Relaxed structures from a DFT study of these cases:
- Co on Si's site in TiSi2 (Fddd)
- Co on Ti's site in TiSi2 (Fddd)

They can include metastable forms and reference structures, such as a clean host or a free molecule. Learned potentials proposed many of the starting structures, and made any amorphous part.

A periodic cell (CoSi128Ti63), relaxed in r2SCAN:
192
Lattice="9.5576 8.2293 8.5228 -9.5576 -8.2293 8.5228 9.5576 -8.2293 -8.5228" pbc="T T T"
Si 8.365 -8.944 -6.396
Si 4.776 -11.006 -4.251
Si 7.169 -9.562 -4.262
Ti 9.558 -8.227 -4.261
Si 7.169 -6.888 -4.269
Si 4.789 -5.447 -4.267
Si 9.561 -5.424 -4.259
Ti 11.945 -4.135 -4.251
Si 3.581 -13.062 -2.123
Ti 3.568 -10.283 -2.112
Si 5.972 -8.945 -2.137
Si 3.588 -7.509 -2.142
Si 8.366 -7.501 -2.132
Ti 5.979 -6.172 -2.133
Ti 10.757 -6.163 -2.136
Si 3.59 -4.828 -2.137
Si 8.366 -4.832 -2.139
Si 13.146 -4.835 -2.12
Si 5.983 -3.39 -2.14
Si 10.751 -3.377 -2.137
Si 2.386 -13.653 -0.002
Ti 4.747 -12.316 0.021
Si 4.774 -9.569 -0.007
Ti 2.387 -8.209 -0.01
Ti 7.164 -8.223 -0.004
Si 0.004 -6.92 -0.002
Si 4.776 -6.881 -0.007
Si 9.56 -6.892 -0.003
Si 11.948 -5.456 0.002
Si 2.393 -5.442 -0.007
Si 7.17 -5.446 -0.003
Ti 0.001 -4.117 0
Ti 4.781 -4.11 -0.006
Ti 9.558 -4.114 -0.001
Si 2.391 -2.773 -0.002
Si 7.171 -2.776 -0.01
Si 11.953 -2.783 0
Si 4.778 -1.332 0.001
Si 9.552 -1.331 0
Si 14.333 -1.338 -0.01
Ti 7.164 0.003 0.006
Ti 11.946 0 -0.001
Ti 16.723 -0.005 -0.006
Si 2.349 -11.003 0.069
Si 0.041 -9.57 0.069
Ti -1.186 -14.396 2.127
Si 1.195 -13.093 2.131
Si -1.203 -11.647 2.101
Co 1.195 -10.287 2.131
Ti 5.951 -10.287 2.131
Si 3.593 -8.926 2.101
Si 8.356 -8.948 2.128
Si 1.195 -7.481 2.131
Si 5.965 -7.507 2.129
Ti -1.186 -6.177 2.134
Ti 3.575 -6.177 2.127
Ti 8.36 -6.173 2.128
Si 1.195 -4.84 2.131
Si 5.97 -4.841 2.125
Si 10.752 -4.832 2.131
Si -1.192 -3.4 2.135
Si 3.581 -3.4 2.127
Si 8.363 -3.394 2.129
Si 13.142 -3.394 2.132
Ti 1.195 -2.057 2.131
Ti 5.976 -2.057 2.131
Ti 10.752 -2.057 2.131
Ti 15.528 -2.057 2.131
Si 3.581 -0.715 2.135
Si 8.363 -0.721 2.132
Si 13.142 -0.721 2.129
Si 1.195 0.725 2.131
Si 5.97 0.727 2.136
Si 10.752 0.717 2.131
Si 15.534 0.727 2.125
Ti 8.36 2.058 2.133
Si 3.593 -11.647 2.16
Si -1.203 -8.926 2.16
Ti -2.358 -12.316 4.241
Si 0.041 -11.003 4.193
Si 2.349 -9.57 4.193
Ti 4.747 -8.257 4.241
Si 4.774 -11.004 4.268
Si -2.384 -9.569 4.268
Si 7.168 -9.57 4.254
Ti -4.775 -8.223 4.265
Ti 0.002 -8.209 4.272
Si -2.386 -6.881 4.269
Si 2.386 -6.92 4.264
Si 7.158 -6.897 4.256
Si 4.778 -5.456 4.254
Si 9.557 -5.456 4.259
Si -4.781 -5.446 4.265
Si -0.004 -5.442 4.268
Ti -2.392 -4.11 4.268
Ti 2.389 -4.117 4.262
Ti 7.164 -4.118 4.256
Ti 11.946 -4.114 4.262
Si -0.001 -2.773 4.263
Si 4.778 -2.782 4.261
Si 9.552 -2.783 4.262
Si 2.391 -1.341 4.263
Si 7.171 -1.338 4.272
Si 11.953 -1.331 4.262
Ti 4.781 -0.005 4.268
Ti 9.558 0 4.262
Ti 14.34 0.003 4.256
Si 2.393 1.328 4.268
Si 7.17 1.331 4.265
Si 11.948 1.341 4.259
Si 4.776 2.766 4.269
Si 9.56 2.777 4.264
Ti 7.164 4.109 4.265
Ti -5.97 -10.284 6.389
Ti -1.179 -10.283 6.374
Ti 3.568 -10.29 6.374
Si 1.196 -8.967 6.386
Si 5.964 -8.954 6.383
Si -3.583 -8.945 6.398
Si -5.977 -7.501 6.393
Si -1.199 -7.509 6.403
Si 3.581 -7.511 6.384
Si 8.357 -7.516 6.386
Ti -3.589 -6.172 6.395
Ti 1.19 -6.181 6.387
Ti 5.968 -6.172 6.389
Ti 10.748 -6.163 6.397
Si -1.201 -4.828 6.398
Si 3.581 -4.843 6.391
Si 8.359 -4.835 6.381
Si -3.594 -3.39 6.401
Si 1.196 -3.395 6.394
Si 5.975 -3.399 6.386
Si 10.754 -3.377 6.398
Ti -1.198 -2.055 6.395
Ti 3.587 -2.06 6.395
Ti 8.379 -2.061 6.411
Si 1.194 -0.719 6.394
Si 5.983 -0.725 6.401
Si 10.751 -0.737 6.398
Si 3.59 0.714 6.398
Si 8.366 0.718 6.4
Ti 10.757 2.048 6.397
Ti 5.979 2.057 6.395
Si 8.366 3.386 6.393
Si 5.972 4.831 6.398
Si 10.751 4.834 6.39
Ti 8.36 6.169 6.389
Ti -7.169 -8.227 8.522
Si -4.78 -6.888 8.531
Si -0.001 -6.888 8.525
Si 4.777 -6.898 8.519
Si 9.554 -6.901 8.516
Si 2.387 -5.452 8.52
Si 7.171 -5.463 8.516
Si -2.399 -5.447 8.528
Ti -0.004 -4.112 8.526
Ti 4.783 -4.12 8.519
Ti 9.56 -4.135 8.512
Si -2.39 -2.774 8.531
Si 2.391 -2.78 8.525
Si 7.173 -2.775 8.516
Si -0.001 -1.335 8.525
Si 4.779 -1.341 8.531
Ti 2.393 -0.002 8.526
Ti 7.2 -0.028 8.544
Si 4.789 1.333 8.528
Si 7.169 2.774 8.531
Ti 4.783 4.111 8.528
Si 7.169 5.447 8.523
Si 9.556 6.888 8.521
Ti -5.983 -6.167 10.657
Ti 3.587 -6.171 10.651
Si -3.593 -4.837 10.656
Si 1.195 -4.834 10.654
Si 5.982 -4.837 10.651
Si -1.202 -3.396 10.657
Si 3.591 -3.396 10.65
Ti 1.195 -2.057 10.654
Ti 5.996 -2.057 10.654
Si 3.591 -0.718 10.657
Si 1.195 0.72 10.654
Si 5.982 0.722 10.656
Ti 3.587 2.056 10.656
Si 5.977 3.388 10.659
Ti 2.393 -4.112 12.782
Si -0.001 -2.78 12.782
Si 4.779 -2.774 12.776
Si 2.391 -1.335 12.782
Ti -0.004 -0.002 12.782
Si 2.387 1.337 12.787
Si 1.196 -0.719 14.913

A periodic cell (CoSi127Ti64, net moment 2 μB), relaxed in r2SCAN:
192
Lattice="9.5576 8.2293 8.5228 -9.5576 -8.2293 8.5228 9.5576 -8.2293 -8.5228" pbc="T T T"
Si 8.447 -8.885 -6.403
Ti 8.353 -6.177 -6.385
Si 7.181 -9.561 -4.272
Ti 4.778 -8.229 -4.261
Si 9.564 -5.471 -4.259
Ti 7.165 -4.118 -4.261
Ti 9.537 -8.222 -4.204
Si 7.163 -6.9 -4.25
Si 3.585 -13.061 -2.132
Ti 3.583 -10.288 -2.131
Si 5.973 -8.951 -2.129
Si 3.583 -7.508 -2.128
Si 8.351 -7.5 -2.102
Ti 5.969 -6.169 -2.126
Ti 10.749 -6.172 -2.119
Si 3.583 -4.832 -2.13
Si 8.362 -4.831 -2.13
Si 13.135 -4.835 -2.136
Si 5.974 -3.392 -2.127
Si 10.752 -3.398 -2.132
Ti 8.364 -2.059 -2.131
Si 0.067 -15.131 0.046
Si 2.383 -13.7 -0.002
Ti 0.006 -12.346 0.009
Si 2.386 -11.013 0
Si 0.003 -9.568 0.002
Si 4.776 -9.569 0.001
Ti 2.389 -8.233 0.001
Ti 7.163 -8.232 0.01
Si 0.001 -6.894 -0.001
Si 4.778 -6.898 0.004
Si 9.556 -6.89 0.01
Si 2.392 -5.454 0.001
Si 7.168 -5.451 0.003
Si 11.947 -5.45 0.003
Ti 0.002 -4.11 0.004
Ti 4.78 -4.114 0.002
Ti 9.555 -4.114 0.002
Si 2.401 -2.78 -0.01
Si 7.167 -2.774 0.004
Si 11.945 -2.776 -0.001
Si 0.025 -1.31 0.009
Si 4.765 -1.331 0.01
Si 9.558 -1.336 -0.001
Si 14.334 -1.339 -0.001
Ti 7.169 0 0
Ti 11.946 0 0
Ti 16.727 -0.006 0.002
Si 1.195 -13.255 2.131
Si -1.183 -11.638 2.137
Si 3.572 -11.638 2.124
Ti 1.195 -10.296 2.131
Ti 5.971 -10.289 2.132
Si -1.193 -8.955 2.129
Si 3.582 -8.955 2.132
Si 8.362 -8.949 2.134
Si 1.195 -7.511 2.131
Si 5.973 -7.506 2.137
Ti -1.194 -6.175 2.129
Ti 3.584 -6.175 2.133
Ti 8.36 -6.171 2.135
Si 1.195 -4.856 2.131
Si 5.973 -4.834 2.132
Si 10.752 -4.833 2.131
Si -1.203 -3.381 2.132
Si 3.592 -3.381 2.129
Si 8.363 -3.395 2.133
Si 13.141 -3.395 2.128
Ti 1.195 -2.105 2.131
Ti 5.968 -2.05 2.135
Ti 10.752 -2.054 2.131
Ti 15.536 -2.05 2.127
Si 3.5 -0.656 2.142
Si 8.362 -0.72 2.131
Si 13.142 -0.72 2.13
Co 1.195 0.513 2.131
Si 5.969 0.717 2.126
Si 10.752 0.721 2.131
Si 15.536 0.717 2.135
Ti 3.594 2.052 2.124
Ti 8.364 2.057 2.13
Ti 13.141 2.057 2.131
Si 2.322 1.328 4.215
Ti 2.383 -12.346 4.252
Si -4.777 -11.01 4.258
Si 0.003 -11.013 4.262
Si 4.775 -11.01 4.257
Si -2.387 -9.569 4.26
Si 2.387 -9.568 4.259
Si 7.168 -9.567 4.264
Ti 0 -8.233 4.26
Ti 4.777 -8.229 4.263
Ti 9.554 -8.226 4.258
Si -2.388 -6.898 4.258
Si 2.388 -6.894 4.262
Si 7.173 -6.895 4.27
Si -0.003 -5.454 4.26
Si 9.558 -5.45 4.259
Si 4.778 -5.447 4.262
Ti -2.39 -4.114 4.26
Ti 2.388 -4.11 4.258
Ti 7.168 -4.114 4.264
Ti 11.949 -4.114 4.259
Si -0.011 -2.78 4.271
Si 4.78 -2.778 4.263
Si 9.559 -2.776 4.263
Si 14.338 -2.774 4.257
Si 2.364 -1.31 4.252
Si 7.17 -1.339 4.263
Si 11.947 -1.336 4.262
Ti 4.777 -0.006 4.259
Ti 9.558 0 4.262
Si 7.167 1.338 4.259
Si 11.946 1.338 4.262
Si 4.77 2.769 4.26
Si 9.557 2.778 4.262
Si 14.333 2.776 4.262
Ti 7.166 4.113 4.262
Ti -5.971 -10.282 6.385
Ti 3.584 -10.286 6.389
Si -3.584 -8.951 6.39
Si 1.195 -8.95 6.391
Si 5.975 -8.946 6.392
Si -5.961 -7.5 6.364
Si -1.193 -7.508 6.39
Si 3.585 -7.508 6.394
Si 8.382 -7.494 6.41
Ti -3.58 -6.169 6.387
Ti 1.195 -6.17 6.392
Ti 5.974 -6.17 6.395
Ti 10.756 -6.172 6.381
Si -1.194 -4.832 6.391
Si 3.582 -4.833 6.391
Si 8.369 -4.835 6.397
Si -3.585 -3.392 6.388
Si 1.195 -3.391 6.391
Si 5.974 -3.393 6.393
Si 10.753 -3.398 6.393
Ti -1.197 -2.053 6.4
Ti 3.581 -2.052 6.387
Ti 8.363 -2.057 6.396
Si 1.197 -0.715 6.412
Si 5.972 -0.717 6.392
Si 10.752 -0.721 6.393
Si 3.565 0.736 6.374
Si 8.362 0.722 6.39
Ti 5.973 2.06 6.39
Ti 10.752 2.059 6.393
Si 8.365 3.397 6.393
Si 5.973 4.837 6.391
Si 10.752 4.839 6.393
Ti 8.366 6.178 6.397
Ti -7.147 -8.222 8.465
Si -4.773 -6.9 8.511
Si 0.001 -6.892 8.522
Si 4.78 -6.891 8.526
Si -2.386 -5.453 8.522
Si 2.39 -5.451 8.523
Si 7.177 -5.46 8.525
Ti -4.776 -4.118 8.522
Ti 0.001 -4.112 8.523
Ti 4.781 -4.116 8.522
Si -2.391 -2.781 8.526
Si 2.392 -2.775 8.523
Si 7.172 -2.78 8.527
Si -0.001 -1.337 8.53
Si 4.779 -1.337 8.52
Ti 2.393 0.003 8.526
Ti 7.17 0.001 8.521
Si 4.774 1.334 8.514
Si 7.169 2.783 8.522
Ti 4.779 4.115 8.52
Si 7.167 5.451 8.521
Si 5.974 0.723 10.647
Ti 3.587 2.058 10.65
Si -3.58 -4.834 10.653
Si 1.195 -4.835 10.654
Si 5.969 -4.834 10.654
Si -1.195 -3.396 10.654
Si 3.585 -3.396 10.653
Ti 1.195 -2.058 10.654
Ti 5.976 -2.059 10.652
Si 3.585 -0.719 10.65
Si 1.195 0.717 10.654
Si 5.974 3.395 10.652
Ti 2.389 -4.112 12.784
Si -0.002 -2.775 12.784
Si 2.391 -1.337 12.777
Ti 4.784 -0.003 12.774
Si 2.391 1.34 12.775
Si 4.779 2.778 12.781
Si 1.192 -0.715 14.895
